Relaxed structures from a DFT study of one Ta atom on free-standing monolayer 1H-TaS2 with O in place of one S of the upper face

They can include metastable forms and reference structures, such as a clean host or a free molecule. Learned potentials proposed many of the starting structures, and made any amorphous part.

A slab (OS31Ta17, net moment 2 μB), relaxed in rev-vdW-DF2:
49
Lattice="13.3021 0 0 -6.6511 11.52 0 0 0 17" pbc="T T F"
S -1.708 3.091 6.689
S 3.229 11.453 6.723
S 8.222 2.879 6.774
S -3.336 5.842 6.78
S 0.017 5.77 6.835
S 6.585 5.753 6.808
S -4.958 8.622 6.799
S 4.989 8.622 6.833
S -1.636 8.658 6.824
S -3.322 11.516 6.83
S 6.632 11.459 6.793
S 6.65 0.02 6.865
S 1.63 2.823 6.879
S 4.919 2.877 6.9
S 3.307 5.711 6.899
S 1.674 8.621 6.867
Ta 11.578 1.145 8.007
Ta 9.838 3.923 8.294
Ta 1.651 0.876 8.394
Ta 4.965 0.947 8.436
Ta 8.366 1.012 8.367
Ta 0.021 3.877 8.405
Ta 6.632 3.875 8.404
Ta -1.644 6.732 8.379
Ta 1.652 6.697 8.439
Ta 5.001 6.69 8.428
Ta 8.256 6.691 8.363
Ta 6.712 9.518 8.379
Ta -3.309 9.605 8.38
Ta 0.004 9.606 8.414
Ta 3.375 9.613 8.382
Ta 3.251 3.803 8.481
O -6.414 11.128 9.673
S 10.253 0.086 9.867
S 8.299 2.892 9.939
S 11.465 3.063 9.889
S 9.953 5.791 9.91
S -4.946 8.591 9.945
S 6.722 0.023 9.956
S 4.977 2.872 9.988
S -0.022 5.759 9.989
S 3.318 5.755 10.006
S 6.638 5.761 9.989
S -1.654 8.642 9.96
S 1.718 8.671 9.965
S 5.021 8.669 9.961
S -3.352 11.487 9.984
S 1.551 2.777 10.135
Ta -0.368 1.281 10.311

A slab (OS31Ta17, net moment 2 μB), relaxed in rev-vdW-DF2:
49
Lattice="13.3021 0 0 -6.6511 11.52 0 0 0 17" pbc="T T F"
S 6.641 11.514 6.618
S 1.666 2.901 6.721
S 4.996 2.891 6.714
S 11.62 2.91 6.741
S 8.324 8.609 6.745
S -3.306 11.511 6.717
S 8.323 2.903 6.789
S 9.953 5.744 6.825
S -0.001 5.766 6.791
S 3.319 5.774 6.765
S 6.668 5.771 6.791
S -1.655 8.632 6.787
S 1.676 8.646 6.774
S 4.974 8.642 6.797
S 0.001 11.509 6.762
S 3.306 11.509 6.788
Ta 1.677 0.963 8.229
Ta 11.67 0.952 8.222
Ta 6.673 9.636 8.24
Ta 4.996 1.015 8.3
Ta 8.263 0.993 8.324
Ta -0.005 3.8 8.308
Ta 3.372 3.829 8.304
Ta 6.596 3.818 8.339
Ta 1.673 6.744 8.343
Ta 4.988 6.673 8.331
Ta -3.362 9.61 8.305
Ta 0.025 9.596 8.339
Ta 10.001 3.794 8.375
Ta -1.674 6.713 8.362
Ta 8.299 6.756 8.377
Ta 3.291 9.579 8.373
O 0.193 0.108 9.419
S 3.298 0.021 9.837
S 1.667 2.841 9.84
S 6.612 0.004 9.881
S -1.601 2.784 9.912
S 4.966 2.871 9.912
S 8.294 2.894 9.906
S 0.008 5.726 9.888
S 3.31 5.732 9.89
S 6.65 5.746 9.91
S 9.964 5.748 9.927
S 1.656 8.637 9.943
S -5.029 8.735 9.913
S -1.683 8.663 9.886
S 9.869 0.046 9.977
S 4.99 8.556 9.987
Ta 5.386 10.823 10.382

A slab (OS31Ta17, net moment 2 μB), relaxed in rev-vdW-DF2:
49
Lattice="13.3021 0 0 -6.6511 11.52 0 0 0 17" pbc="T T F"
S -4.787 8.574 6.7
S 4.772 8.57 6.7
S -3.292 5.735 6.801
S 3.292 5.733 6.804
S 6.649 5.694 6.761
S 6.647 11.511 6.84
S 3.298 0.014 6.922
S 6.643 0.019 6.945
S 9.993 0.015 6.926
S 4.982 2.814 6.894
S 8.311 2.81 6.888
S 1.671 2.857 6.865
S 11.632 2.866 6.878
S -0.008 5.794 6.853
S -1.626 8.677 6.904
S 1.622 8.668 6.911
Ta 6.644 9.33 7.96
Ta 5.007 6.649 8.323
Ta 8.307 6.648 8.322
Ta 0.022 3.871 8.395
Ta 3.34 3.861 8.411
Ta 6.651 3.86 8.414
Ta 9.94 3.858 8.405
Ta -1.698 6.723 8.419
Ta 1.699 6.701 8.424
Ta -3.315 9.612 8.43
Ta 3.313 9.62 8.434
Ta 4.966 0.941 8.509
Ta 8.324 0.935 8.508
Ta 1.601 0.971 8.459
Ta 11.708 0.966 8.463
Ta 0.005 9.629 8.507
O -0.001 0.607 9.81
S 6.651 5.76 9.94
S -1.679 2.945 9.958
S 1.672 2.935 9.975
S 4.981 2.891 10.001
S 8.314 2.888 10.003
S -0.011 5.791 9.972
S 3.363 5.776 9.97
S 9.939 5.774 9.966
S -1.687 8.635 10.016
S 1.681 8.63 10.016
S 5.015 8.585 9.96
S 8.284 8.579 9.956
S 6.643 0.016 10.082
S -3.42 11.499 10.067
S 3.406 11.502 10.067
Ta 6.655 10.316 10.3

A slab (OS31Ta17, net moment 2 μB), relaxed in rev-vdW-DF2:
49
Lattice="13.3021 0 0 -6.6511 11.52 0 0 0 17" pbc="T T F"
S -6.64 11.513 6.618
S -1.664 2.901 6.721
S 1.688 2.906 6.744
S 8.306 2.884 6.716
S 4.978 8.604 6.744
S 3.307 11.509 6.721
S 4.98 2.891 6.79
S 3.352 5.744 6.83
S -3.314 5.77 6.763
S 0.009 5.763 6.787
S 6.638 5.761 6.79
S -4.968 8.635 6.793
S -1.672 8.645 6.777
S 1.664 8.629 6.787
S -3.311 11.504 6.792
S -0.002 11.504 6.763
Ta 1.63 0.954 8.229
Ta 11.63 0.965 8.228
Ta 6.639 9.631 8.231
Ta 5.042 0.978 8.328
Ta 8.307 1.009 8.303
Ta 0.009 3.798 8.307
Ta 6.705 3.809 8.34
Ta 9.931 3.821 8.303
Ta -1.661 6.739 8.342
Ta 8.324 6.665 8.329
Ta -0.016 9.588 8.342
Ta 3.366 9.612 8.307
Ta 3.314 3.795 8.377
Ta 1.669 6.715 8.364
Ta 5.021 6.751 8.376
Ta -3.285 9.576 8.375
O 13.119 0.105 9.414
S 10.009 0.021 9.838
S 11.638 2.841 9.838
S 1.606 2.789 9.911
S 5.01 2.885 9.91
S 8.339 2.865 9.913
S -3.305 5.726 9.888
S -0.002 5.722 9.892
S 3.343 5.749 9.924
S 6.658 5.738 9.911
S -1.651 8.633 9.943
S 1.694 8.66 9.891
S 5.037 8.733 9.911
S 0.04 11.518 9.887
S 3.422 0.042 9.984
S 8.324 8.538 9.984
Ta -5.393 10.796 10.382

A slab (OS31Ta17, net moment 2 μB), relaxed in rev-vdW-DF2:
49
Lattice="13.3021 0 0 -6.6511 11.52 0 0 0 17" pbc="T T F"
Ta -4.974 10.55 6.479
S 13.03 0.158 6.85
S 3.546 0.14 7.16
S 1.68 2.91 7.175
S 8.303 8.378 7.161
S -1.634 8.623 7.194
S 4.972 8.61 7.175
S 6.696 0.027 7.303
S 9.919 0.053 7.292
S 5.034 2.912 7.328
S 8.315 2.879 7.325
S 11.564 2.903 7.292
S 3.345 5.749 7.261
S 6.646 5.703 7.328
S 9.976 5.707 7.303
S -0.016 5.758 7.257
S 1.656 8.654 7.257
Ta 1.571 0.966 8.668
Ta -3.304 9.588 8.734
Ta 6.6 9.676 8.668
Ta 11.672 0.941 8.801
Ta 0.008 3.799 8.787
Ta 3.307 3.824 8.827
Ta -1.686 6.737 8.816
Ta 1.674 6.712 8.802
Ta 4.993 6.744 8.827
Ta -0.027 9.612 8.816
Ta 3.366 9.613 8.787
Ta 5.06 0.989 8.891
Ta 8.295 1.006 8.913
Ta 6.701 3.81 8.931
Ta 9.928 3.833 8.913
Ta 8.324 6.643 8.892
O -6.608 11.495 9.619
S 1.641 2.795 10.33
S -5.042 8.737 10.274
S 1.676 8.654 10.35
S 5.051 8.701 10.331
S -3.437 11.518 10.273
S -1.62 2.827 10.39
S 4.945 2.886 10.445
S -0.005 5.741 10.351
S 3.328 5.758 10.381
S 6.624 5.793 10.445
S -1.692 8.656 10.357
S 3.393 11.509 10.39
S 8.332 2.869 10.521
S -3.297 5.788 10.452
S -0.01 11.482 10.452

A slab (OS31Ta17, net moment 2 μB), relaxed in rev-vdW-DF2:
49
Lattice="13.3021 0 0 -6.6511 11.52 0 0 0 17" pbc="T T F"
S -1.711 3.093 6.562
S 1.706 3.104 6.564
S -3.206 11.386 6.655
S 3.197 11.395 6.653
S 5.021 2.933 6.782
S 8.275 2.932 6.788
S -0.003 5.831 6.757
S -1.675 8.627 6.819
S 1.678 8.627 6.816
S -0.006 11.512 6.79
S 3.377 5.844 6.862
S 6.651 5.814 6.881
S 9.921 5.839 6.859
S 5.075 8.706 7.045
S 8.215 8.708 7.038
S 6.649 11.472 7.542
Ta 1.979 1.224 7.939
Ta 11.322 1.22 7.946
Ta -0.007 3.91 8.237
Ta 4.996 1.01 8.319
Ta 8.299 1.004 8.317
Ta 3.354 3.877 8.348
Ta 9.95 3.87 8.348
Ta 6.64 3.864 8.401
Ta -1.641 6.702 8.387
Ta 1.635 6.711 8.388
Ta -3.272 9.572 8.416
Ta 0.002 9.573 8.362
Ta 3.266 9.588 8.419
Ta 5.031 6.698 8.503
Ta 8.282 6.704 8.496
Ta 6.653 9.414 8.911
S 3.229 0.052 9.81
S 10.06 0.058 9.815
S 6.646 0.014 9.886
Ta 0.004 1.04 9.881
S -1.636 2.857 9.876
S 1.634 2.864 9.868
S 4.977 2.872 9.928
S 8.321 2.874 9.923
S -0.002 5.682 9.924
S -3.293 5.728 9.968
S 3.289 5.734 9.969
S -1.631 8.631 9.965
S 1.63 8.631 9.969
S 6.654 5.707 10.056
S -4.801 8.558 10.162
S 4.79 8.566 10.156
O 6.643 10.791 10.438

A slab (OS31Ta17, net moment 2 μB), relaxed in rev-vdW-DF2:
49
Lattice="13.3021 0 0 -6.6511 11.52 0 0 0 17" pbc="T T F"
S 4.97 3.149 6.187
S 6.504 11.419 6.159
S 1.582 2.973 6.286
S 0.104 11.379 6.266
S 9.919 0.014 6.393
S 8.33 2.953 6.392
S 11.563 2.955 6.415
S 3.273 5.813 6.411
S -3.362 5.846 6.519
S -0.095 5.801 6.515
S 6.664 5.887 6.492
S 1.602 8.604 6.462
S 4.976 8.636 6.465
S -4.977 8.743 6.724
S -1.827 8.704 6.702
S -3.348 11.479 7.219
Ta 5.294 1.248 7.5
Ta 1.267 1.117 7.72
Ta 8.273 1.016 7.939
Ta 11.608 0.987 7.888
Ta 3.257 3.904 7.91
Ta -0.035 3.814 8.012
Ta 6.69 3.893 7.955
Ta 9.941 3.88 8.03
Ta 1.631 6.659 8.038
Ta 4.914 6.722 8.031
Ta 3.272 9.597 7.974
Ta -1.738 6.692 8.149
Ta -0.004 9.576 8.052
Ta 6.522 9.744 8.06
Ta 8.313 6.727 8.155
Ta -3.375 9.48 8.579
O 13.202 0.041 8.908
S 6.49 0.059 9.419
S 9.955 0.031 9.492
Ta 3.424 1.022 9.532
S 11.602 2.825 9.542
S 4.967 2.895 9.455
S 1.675 2.725 9.608
S 8.275 2.885 9.552
S -0.013 5.697 9.623
S 3.286 5.686 9.582
S 6.573 5.746 9.602
S 1.656 8.631 9.585
S 4.905 8.67 9.588
S 9.942 5.718 9.706
S -1.507 8.555 9.795
S 7.986 8.604 9.766
S -3.471 10.708 10.841

A slab (OS31Ta17, net moment 2 μB), relaxed in rev-vdW-DF2:
49
Lattice="13.3021 0 0 -6.6511 11.52 0 0 0 17" pbc="T T F"
S 5.978 10.926 6.314
S -1.451 2.809 6.94
S 9.755 0.002 7.07
Ta 0.529 1.205 7.093
S 4.859 8.42 7.143
S 8.319 8.61 7.07
S 6.514 0.057 7.232
S 8.302 2.9 7.222
S 0.048 5.739 7.233
S 9.982 5.707 7.15
S -1.694 8.639 7.182
S 1.585 8.589 7.213
S 2.997 0.13 7.346
S 4.996 2.908 7.341
S 3.363 5.736 7.344
S 6.673 5.744 7.254
S 1.892 3.077 7.453
Ta 6.565 9.609 8.433
Ta 11.506 0.857 8.488
Ta 10.095 3.77 8.692
Ta -1.693 6.679 8.723
Ta 8.367 6.731 8.731
Ta -3.353 9.593 8.724
Ta 3.297 9.615 8.675
Ta 8.257 0.974 8.767
Ta -0.028 3.856 8.827
Ta 1.673 6.72 8.842
Ta -0.053 9.656 8.757
O 0.214 0.114 8.922
Ta 4.94 1.018 8.893
Ta 6.664 3.854 8.856
Ta 5.039 6.68 8.863
Ta 3.481 3.933 9.034
Ta 1.951 1.247 9.365
S 11.689 2.67 10.235
S 5.068 8.776 10.206
S 8.203 8.77 10.184
S 3.384 11.495 10.235
S 8.429 2.883 10.312
S 9.991 5.69 10.277
S -1.69 8.606 10.285
S 1.656 8.696 10.306
S 6.652 0.001 10.37
S -0.039 5.785 10.353
S 6.771 5.809 10.384
S 5.115 2.871 10.52
S 3.359 5.905 10.494
S -3.255 11.354 10.569
S 1.651 3.132 10.686

A slab (OS31Ta17, net moment 2 μB), relaxed in rev-vdW-DF2:
49
Lattice="13.3021 0 0 -6.6511 11.52 0 0 0 17" pbc="T T F"
S 12.621 0.393 6.152
Ta -5.655 10.944 7.322
S -1.658 3.072 7.379
S 3.161 11.419 7.379
S 8.283 2.898 7.505
S 3.329 0.02 7.579
S 1.667 2.793 7.645
S 4.989 2.885 7.624
S 3.35 5.745 7.648
S -3.339 5.788 7.584
S 0.003 5.796 7.568
S 6.647 5.757 7.625
S 1.633 8.619 7.567
S 8.298 8.625 7.58
S -1.713 8.669 7.589
S 5.066 8.679 7.645
S -0.031 11.517 7.584
Ta 11.564 1.003 8.592
Ta 8.326 0.993 9.065
Ta 9.954 3.812 9.065
Ta 0.024 3.852 9.083
Ta -1.662 6.753 9.149
Ta -0.028 9.582 9.149
Ta 3.326 9.571 9.083
O 13.287 0.008 9.206
Ta 5.016 0.965 9.191
Ta 3.35 3.8 9.206
Ta 6.705 3.808 9.166
Ta 1.653 6.726 9.165
Ta 5.034 6.719 9.206
Ta 8.324 6.693 9.191
Ta -3.309 9.59 9.213
Ta 1.835 0.995 9.384
Ta 6.706 9.433 9.385
S 10.159 0.047 10.459
S 11.69 2.698 10.459
S 6.73 0.004 10.689
S 8.376 2.844 10.692
S -0.009 5.733 10.697
S 10.013 5.688 10.689
S 3.336 5.753 10.731
S 1.681 8.661 10.697
S 1.606 2.93 10.799
S 5.031 2.879 10.752
S 6.673 5.723 10.751
S -4.927 8.578 10.848
S -1.652 8.633 10.751
S 4.916 8.664 10.799
S -3.241 11.497 10.847

A slab (OS31Ta17, net moment 2 μB), relaxed in rev-vdW-DF2:
49
Lattice="13.3021 0 0 -6.6511 11.52 0 0 0 17" pbc="T T F"
S 1.7 3.101 6.688
S -3.236 11.449 6.73
S 5.076 2.874 6.781
S -0.023 5.771 6.844
S 3.33 5.846 6.795
S 6.713 5.751 6.82
S 4.955 8.624 6.809
S 8.31 8.625 6.846
S 1.631 8.665 6.835
S 3.317 11.513 6.837
S 6.667 11.462 6.805
S 6.652 0.018 6.883
S -1.629 2.826 6.885
S 8.376 2.879 6.915
S 9.991 5.709 6.925
S -1.68 8.616 6.878
Ta 1.726 1.157 8.004
Ta 3.462 3.919 8.3
Ta 11.634 0.88 8.401
Ta 4.933 1 8.379
Ta 8.351 0.953 8.448
Ta -0.017 3.887 8.412
Ta 6.656 3.871 8.415
Ta 1.636 6.738 8.391
Ta 5.043 6.696 8.375
Ta 8.289 6.69 8.44
Ta 6.592 9.517 8.388
Ta -3.369 9.615 8.398
Ta -0.013 9.599 8.428
Ta 3.306 9.596 8.392
Ta 10.06 3.782 8.498
Ta -1.648 6.702 8.455
O 6.399 11.131 9.676
S 3.033 0.092 9.875
S 1.834 3.066 9.897
S 3.344 5.79 9.915
S 6.579 0.025 9.964
S 4.995 2.889 9.95
S 8.315 2.872 10
S 0.02 5.756 10.005
S 6.657 5.758 10.001
S 9.975 5.751 10.01
S 1.65 8.648 9.976
S 4.942 8.592 9.957
S -1.725 8.669 9.984
S 8.274 8.67 9.973
S 3.349 11.482 9.999
S -1.547 2.774 10.144
Ta 0.371 1.277 10.312

A slab (OS31Ta17, net moment 2 μB), relaxed in rev-vdW-DF2:
49
Lattice="13.3021 0 0 -6.6511 11.52 0 0 0 17" pbc="T T F"
S -3.341 10.725 6.144
S -1.501 8.549 7.225
S 8.046 8.558 7.196
S -0.042 0.084 7.309
S 9.916 5.728 7.343
S 11.566 2.895 7.419
S -0.011 5.722 7.392
S 3.296 5.68 7.45
S 6.57 5.729 7.435
S 1.632 8.622 7.407
S 4.89 8.613 7.365
S 9.882 0.025 7.465
Ta 3.353 1.026 7.489
S 1.689 2.805 7.473
S 8.253 2.891 7.488
S 6.504 0.059 7.606
S 4.942 2.865 7.578
Ta -3.382 9.494 8.408
Ta 6.526 9.685 8.844
Ta -1.734 6.694 8.878
Ta 8.283 6.729 8.896
Ta 11.59 0.978 8.966
Ta -0.064 3.832 8.984
Ta 9.934 3.869 8.997
Ta 1.649 6.676 8.98
Ta 4.924 6.73 9
Ta 0.007 9.575 8.968
Ta 3.286 9.568 8.986
Ta 8.279 1.009 9.086
Ta 3.273 3.931 9.15
Ta 6.658 3.889 9.087
Ta 1.201 1.133 9.304
Ta 5.281 1.222 9.513
S -3.389 11.49 9.8
O 6.488 11.408 10.022
S -1.835 8.72 10.305
S -4.986 8.797 10.267
S -3.366 5.846 10.504
S -0.091 5.809 10.501
S 1.617 8.62 10.542
S 4.999 8.7 10.519
S 8.329 2.939 10.633
S 11.585 2.886 10.558
S 3.277 5.84 10.632
S 6.653 5.882 10.555
S 3.348 11.514 10.561
S 1.558 2.983 10.738
S 0.113 11.377 10.757
S 4.964 3.111 10.856

A slab (OS31Ta17, net moment 2 μB), relaxed in rev-vdW-DF2:
49
Lattice="13.3021 0 0 -6.6511 11.52 0 0 0 17" pbc="T T F"
Ta -0.022 1.962 6.483
S 6.673 11.224 6.846
S 3.364 -0.001 7.177
S 9.946 0.003 7.173
S 1.898 2.988 7.155
S 11.388 3.019 7.165
S 0 5.798 7.198
S 6.651 0.027 7.259
S 5.034 2.906 7.336
S 8.251 2.907 7.334
S 3.374 5.783 7.289
S 6.642 5.77 7.328
S 9.921 5.793 7.301
S -1.67 8.624 7.26
S 1.667 8.627 7.258
S 5.007 8.574 7.285
S 8.296 8.571 7.291
Ta 1.629 0.871 8.667
Ta 11.682 0.887 8.666
Ta 0.005 3.858 8.735
Ta 4.971 0.946 8.833
Ta 8.345 0.949 8.827
Ta -1.669 6.684 8.815
Ta 1.678 6.679 8.811
Ta -3.354 9.63 8.789
Ta 0 9.624 8.802
Ta 3.357 9.627 8.784
Ta 6.654 9.646 8.798
Ta 3.376 3.895 8.891
Ta 6.649 3.904 8.934
Ta 9.904 3.897 8.891
Ta 5 6.699 8.91
Ta 8.275 6.685 8.913
O -0.004 0.058 9.618
S 3.241 0.027 10.333
S 10.065 0.025 10.329
S -1.611 2.795 10.272
S 1.602 2.789 10.275
S 0.001 5.735 10.349
S -1.678 8.642 10.348
S 1.68 8.643 10.344
S 6.654 0.007 10.386
S 4.964 2.845 10.444
S 8.322 2.84 10.443
S -5.017 8.712 10.389
S 5.014 8.714 10.39
S -3.295 5.779 10.453
S 3.289 5.772 10.458
S 6.639 5.794 10.517

A slab (OS31Ta17, net moment 2 μB), relaxed in rev-vdW-DF2:
49
Lattice="13.3021 0 0 -6.6511 11.52 0 0 0 17" pbc="T T F"
S 3.322 10.721 6.158
S 1.486 8.551 7.243
S 5.245 8.553 7.206
S 0.011 0.087 7.337
S 1.728 2.892 7.435
S 0.004 5.726 7.413
S 3.383 5.723 7.352
S 6.727 5.727 7.438
S -4.903 8.612 7.377
S -1.646 8.62 7.42
S 3.41 0.021 7.479
Ta 10.009 1.026 7.499
S 11.635 2.83 7.516
S 5.043 2.892 7.493
S 10.01 5.681 7.461
S 6.751 0.056 7.605
S 8.379 2.841 7.556
Ta 3.378 9.495 8.42
Ta 1.734 6.689 8.89
Ta 5.012 6.729 8.905
Ta 6.77 9.674 8.861
Ta 1.701 0.971 8.979
Ta 0.084 3.843 9.016
Ta 3.353 3.864 9.01
Ta -1.648 6.69 8.999
Ta 8.378 6.711 9.008
Ta -3.301 9.566 8.999
Ta -0.014 9.583 8.98
Ta 5.001 1.023 9.102
Ta 6.662 3.878 9.078
Ta 10.016 3.933 9.159
Ta 12.105 1.15 9.364
Ta 8.028 1.206 9.473
S 3.395 11.488 9.813
O -6.495 11.403 10.05
S 1.824 8.722 10.314
S 4.974 8.792 10.281
S 0.088 5.821 10.525
S 3.369 5.844 10.517
S -5.012 8.691 10.53
S 1.72 2.881 10.582
S 4.978 2.95 10.64
S -3.286 5.839 10.646
S 6.644 5.869 10.555
S -1.628 8.625 10.559
S -3.355 11.51 10.575
S -1.569 3.007 10.771
S 8.324 3.086 10.842
S -0.116 11.387 10.751

A slab (OS31Ta17, net moment 2 μB), relaxed in rev-vdW-DF2:
49
Lattice="13.3021 0 0 -6.6511 11.52 0 0 0 17" pbc="T T F"
S 5.936 11.226 6.25
S 2.602 11.072 6.542
S -1.397 3.188 6.807
S 4.968 8.484 6.972
S 8.717 2.733 7.064
S -3.288 5.797 7.137
S 1.451 8.459 7.122
S -4.951 8.686 7.108
S -0.359 11.486 7.146
S 6.738 5.703 7.202
S 0.089 5.818 7.238
S -1.739 8.652 7.217
S 5.019 2.889 7.335
S 3.362 5.681 7.275
S 3.105 0.095 7.533
Ta 10.655 1.124 7.499
S 1.771 2.906 7.528
Ta 0.032 1.285 7.718
Ta 3.231 9.492 8.399
Ta 6.605 9.686 8.41
Ta 7.996 0.863 8.57
Ta 10.198 3.958 8.686
Ta 5.044 6.715 8.728
Ta 8.357 6.743 8.723
Ta 6.728 3.822 8.812
Ta -1.68 6.732 8.773
Ta 1.767 6.731 8.834
Ta -0.05 9.573 8.758
Ta 4.97 1.036 8.939
Ta 0.028 4.089 8.865
Ta -3.314 9.553 8.86
Ta 3.478 3.914 8.999
O 0.469 0.031 9.224
S 9.989 0.029 9.641
Ta 2.124 1.177 9.579
S 11.841 2.239 9.6
S 5.016 8.852 10.04
S 8.501 2.808 10.166
S 1.728 8.747 10.243
S 8.14 8.763 10.211
S -3.3 5.73 10.324
S 6.747 5.802 10.304
S 0.007 5.88 10.433
S 3.464 5.909 10.437
S -1.648 8.613 10.379
S 0.035 11.498 10.379
S 5.176 2.951 10.502
S 1.716 3.182 10.725
S -3.105 11.323 10.75

A slab (OS31Ta17, net moment 2 μB), relaxed in rev-vdW-DF2:
49
Lattice="13.3021 0 0 -6.6511 11.52 0 0 0 17" pbc="T T F"
S 0.123 11.317 6.233
S -1.614 3.208 6.315
S 4.913 3.196 6.308
S 3.178 11.323 6.258
S 8.309 3.027 6.447
S -0.014 5.867 6.639
S 3.275 5.855 6.617
S 1.629 8.564 6.571
S -3.373 5.889 6.662
S 6.664 5.895 6.66
S -1.838 8.705 6.812
S 5.097 8.688 6.785
S -5.013 8.771 7.003
S 6.566 11.47 7.11
S 1.645 2.413 7.221
S -3.255 11.463 7.249
Ta 5.385 1.217 7.439
Ta 11.246 1.231 7.455
Ta 8.299 1.075 7.909
Ta 6.638 3.89 8.077
Ta 9.975 3.907 8.092
Ta 3.254 9.549 8.108
Ta 0.02 9.559 8.116
Ta 0.04 4.049 8.191
Ta 3.237 4.057 8.177
Ta -1.712 6.711 8.279
Ta 1.643 6.737 8.254
Ta 4.969 6.689 8.258
Ta 8.306 6.696 8.338
Ta -3.352 9.481 8.694
Ta 6.598 9.526 8.652
Ta 0.274 1.069 9.197
Ta 3.043 1.165 9.26
S 6.576 0.091 9.399
S 10.027 0.084 9.4
S 4.902 2.716 9.493
S 11.723 2.684 9.524
S 8.308 2.844 9.594
S 6.596 5.659 9.796
S 9.986 5.653 9.819
S -0.034 5.787 9.842
S 3.312 5.769 9.841
S 1.638 8.72 9.753
S -1.497 8.616 9.918
S 4.782 8.597 9.889
S 1.617 3.042 10.12
S 8.245 8.437 10.109
O 6.606 10.988 10.069
S -3.477 11.025 10.767

A slab (OS31Ta17, net moment 2 μB), relaxed in rev-vdW-DF2:
49
Lattice="13.3021 0 0 -6.6511 11.52 0 0 0 17" pbc="T T F"
S 1.666 3.251 6.701
S -3.015 11.368 6.701
S 6.357 11.369 6.657
S 9.92 0.026 6.998
S 4.982 2.89 7.04
S 8.3 2.9 7.047
S 11.617 2.884 7.009
S -0.057 5.769 7.018
S 3.351 5.78 7.048
S 6.644 5.769 7.042
S 9.946 5.763 7.047
S -1.7 8.61 7.016
S 1.63 8.643 7.048
S 4.973 8.6 6.995
S 8.292 8.646 7.008
S 6.67 0.035 7.05
Ta 1.667 0.98 7.152
Ta 11.649 0.922 8.512
Ta 3.345 9.614 8.55
Ta 6.612 9.657 8.511
Ta 4.93 0.92 8.573
Ta 8.325 0.994 8.607
Ta 0.037 3.824 8.552
Ta 3.249 3.825 8.572
Ta 9.96 3.841 8.61
Ta 6.648 3.866 8.617
Ta -1.686 6.722 8.593
Ta 1.63 6.665 8.581
Ta 5.003 6.733 8.606
Ta 8.291 6.729 8.61
Ta -0.082 9.614 8.581
Ta -3.333 9.672 8.552
O 6.412 11.401 9.709
Ta 1.43 0.845 9.754
S 6.639 0.027 10.135
S 10.011 0.011 10.122
S -1.618 2.808 10.123
S 4.949 2.871 10.131
S -0.046 5.739 10.137
S 3.328 5.758 10.136
S -1.721 8.634 10.139
S -5.042 8.742 10.121
S 1.649 8.655 10.095
S 5.004 8.685 10.123
S 8.308 2.889 10.18
S 6.638 5.783 10.183
S 9.962 5.772 10.168
S 1.643 3.104 10.343
S -3.157 11.422 10.342

A slab (OS31Ta17, net moment 2 μB), relaxed in rev-vdW-DF2:
49
Lattice="13.3021 0 0 -6.6511 11.52 0 0 0 17" pbc="T T F"
S 6.654 10.743 6.148
Ta 0.004 1.158 7.32
S -4.812 8.553 7.377
S 4.821 8.558 7.381
S 6.659 5.729 7.514
S 6.662 0.034 7.642
S 3.251 0.056 7.645
S 10.054 0.057 7.645
S 1.689 2.877 7.587
S 4.995 2.875 7.638
S 8.317 2.878 7.633
S 11.626 2.88 7.591
S -3.302 5.739 7.593
S 0.005 5.706 7.594
S 3.315 5.742 7.589
S -1.62 8.626 7.57
S 1.634 8.629 7.58
Ta 6.66 9.513 8.59
Ta 5.037 6.723 9.068
Ta 8.288 6.727 9.074
Ta -3.28 9.623 9.082
Ta 3.306 9.626 9.087
Ta 4.984 0.979 9.209
Ta 8.338 0.992 9.209
Ta 0.012 3.863 9.217
Ta 3.348 3.871 9.195
Ta 6.659 3.909 9.171
Ta 9.958 3.866 9.199
Ta -1.627 6.704 9.157
Ta 1.64 6.705 9.155
Ta -0.009 9.605 9.17
O -6.642 11.51 9.195
Ta 1.783 1.091 9.39
Ta 11.529 1.089 9.387
S 5.126 8.786 10.462
S 8.192 8.789 10.46
S 6.661 0.018 10.744
S 5.011 2.914 10.747
S -3.364 5.831 10.695
S 3.377 5.834 10.693
S 6.655 5.839 10.696
S -1.684 8.649 10.704
S 1.696 8.652 10.694
S 8.299 2.916 10.755
S -1.678 2.965 10.846
S 0.005 5.775 10.757
S -3.31 11.45 10.804
S 3.313 11.457 10.806
S 1.696 2.967 10.852
